Relaxed surfaces of LaPd2Mg3 (P6/mmm)

Miller indices refer to the conventional cell with roughly a = 5.8 Å, c = 4.3 Å. A slab's termination, or an adsorbate's site, needn't be the most stable one. Unless it was free, the lattice is the bulk crystal's, which may come from another functional.

A (10-10) slab (3 La, 9 Mg and 6 Pd atoms, net moment 1.1 μB), relaxed in r2SCAN with the first 6 atoms held:
18
Lattice="4.3088 0 0 0 5.8496 0 0 0 29.149" pbc="T T F"
Pd 0 0 12.886
Mg 2.154 1.462 13.73
Mg 2.154 4.387 13.73
Pd 0 2.925 14.574
La 0 0 16.263
Mg 2.154 2.925 16.263
Mg 2.154 1.438 8.508
Mg 2.154 4.411 8.508
Pd 0 2.925 8.581
Pd 0 0 9.444
Mg 2.154 0 11.132
La 0 2.925 11.276
Pd 0 2.925 17.975
Mg 2.154 1.442 18.796
Mg 2.154 4.407 18.796
Pd 0 0 19.734
La 0 2.925 21.052
Mg 2.154 0 21.435

A (11-20) slab (4 La, 12 Mg and 8 Pd atoms, net moment 0.4 μB), relaxed in r2SCAN with the first 12 atoms held:
24
Lattice="4.3088 0 0 0 10.1317 0 0 0 25.8767" pbc="T T F"
Mg 2.154 0 10.745
Pd 0 1.689 10.745
La 0 5.066 10.745
Pd 0 8.443 10.745
Mg 2.154 2.533 12.207
Mg 2.154 7.599 12.207
La 0 0 13.67
Pd 0 3.377 13.67
Mg 2.154 5.066 13.67
Pd 0 6.754 13.67
Mg 2.154 2.533 15.132
Mg 2.154 7.599 15.132
Mg 2.154 5.066 7.56
La 0 0 8.175
Pd 0 3.595 8.262
Pd 0 6.537 8.262
Mg 2.154 2.511 9.212
Mg 2.154 7.62 9.212
La 0 5.066 16.407
Pd 0 1.833 16.601
Pd 0 8.298 16.601
Mg 2.154 0 16.756
Mg 2.154 2.766 18.068
Mg 2.154 7.366 18.068

A (11-21) slab (10 La, 30 Mg and 20 Pd atoms), relaxed in r2SCAN with the first 14 atoms held:
60
Lattice="7.2652 0 0 -0.401 14.5248 0 0 0 27.7396" pbc="T T F"
Mg 5.011 2.193 12.66
Mg 4.81 9.456 12.66
Mg 2.656 0.95 13.87
Pd 0.201 2.161 13.87
La 2.555 4.582 13.87
Mg 6.188 4.582 13.87
Pd 4.91 7.002 13.87
Mg 2.455 8.213 13.87
Pd 0 9.423 13.87
La 2.355 11.844 13.87
Mg 5.987 11.844 13.87
Pd 4.71 14.265 13.87
Mg 0.1 6.97 15.08
Mg -0.1 14.232 15.08
Mg 0.492 13.668 7.913
Mg 4.647 13.359 8.846
Mg 1.133 2.248 8.891
Mg 4.886 6.135 8.916
Mg 0.844 9.475 8.874
La 4.806 2.473 9.201
La 4.5 9.686 9.194
Pd 2.77 0.207 9.297
Pd 7.003 4.584 9.325
Pd 2.48 7.424 9.32
Pd 6.719 11.757 9.282
Mg 2.362 4.786 10.052
Mg 2.125 12.058 10.084
Pd 2.659 2.312 11.345
Pd 4.628 11.805 11.334
Pd 4.841 4.573 11.351
La 0.012 7.07 11.364
Pd 2.421 9.564 11.351
La -0.231 14.34 11.366
Mg 0.177 3.365 11.515
Mg 3.704 7.007 11.52
Mg -0.038 10.623 11.53
Mg 3.518 14.254 11.529
Mg 1.407 2.156 16.22
Mg 4.933 5.798 16.225
Mg 1.192 9.434 16.211
Mg 4.748 13.065 16.21
La 5.099 2.093 16.376
Pd 0.27 4.59 16.389
Pd 2.452 6.851 16.395
La 4.941 9.348 16.373
Pd 0.082 11.883 16.405
Pd 2.289 14.124 16.389
Mg 2.749 4.378 17.688
Mg 2.585 11.63 17.655
Pd 2.63 1.739 18.419
Pd 5.373 4.579 18.415
Pd 2.341 8.956 18.443
La 0.305 6.69 18.539
Pd 5.256 11.93 18.458
La 0.21 14.002 18.546
Mg 0.225 3.028 18.824
Mg 3.978 6.915 18.848
Mg 0.063 10.329 18.894
Mg 3.866 14.213 18.866
Mg 4.218 10.02 19.826

A (21-30) slab (6 La, 18 Mg and 12 Pd atoms, net moment 1.2 μB), relaxed in r2SCAN with the first 15 atoms held:
36
Lattice="4.3088 0 0 0 15.4765 0 0 0 27.4474" pbc="T T F"
Pd 0 7.738 11.649
Mg 2.154 6.08 11.969
Mg 2.154 13.818 11.969
Pd 0 4.422 12.288
La 0 1.105 12.926
Mg 2.154 8.844 12.926
Pd 0 13.266 13.564
Mg 2.154 3.869 13.883
Mg 2.154 11.607 13.883
Pd 0 9.949 14.202
La 0 6.633 14.841
Mg 2.154 14.371 14.841
Pd 0 3.316 15.479
Mg 2.154 1.658 15.798
Mg 2.154 9.396 15.798
Mg 2.154 10.327 7.899
Pd 0 11.833 8.406
Pd 0 9.008 8.865
Mg 2.154 13.256 8.969
La 0 5.577 9.418
Mg 2.154 0.581 9.871
Mg 2.154 8.205 10.012
Pd 0 2.116 10.257
Pd 0 14.373 10.325
Mg 2.154 3.349 10.959
La 0 11.022 11.028
Pd 0 15.472 16.237
La 0 12.176 16.581
Mg 2.154 4.5 16.723
Pd 0 9.056 17.383
Mg 2.154 14.817 17.825
Mg 2.154 7.279 17.857
Pd 0 5.427 18.053
La 0 2.27 18.388
Mg 2.154 10.238 18.641
Mg 2.154 4.857 19.644
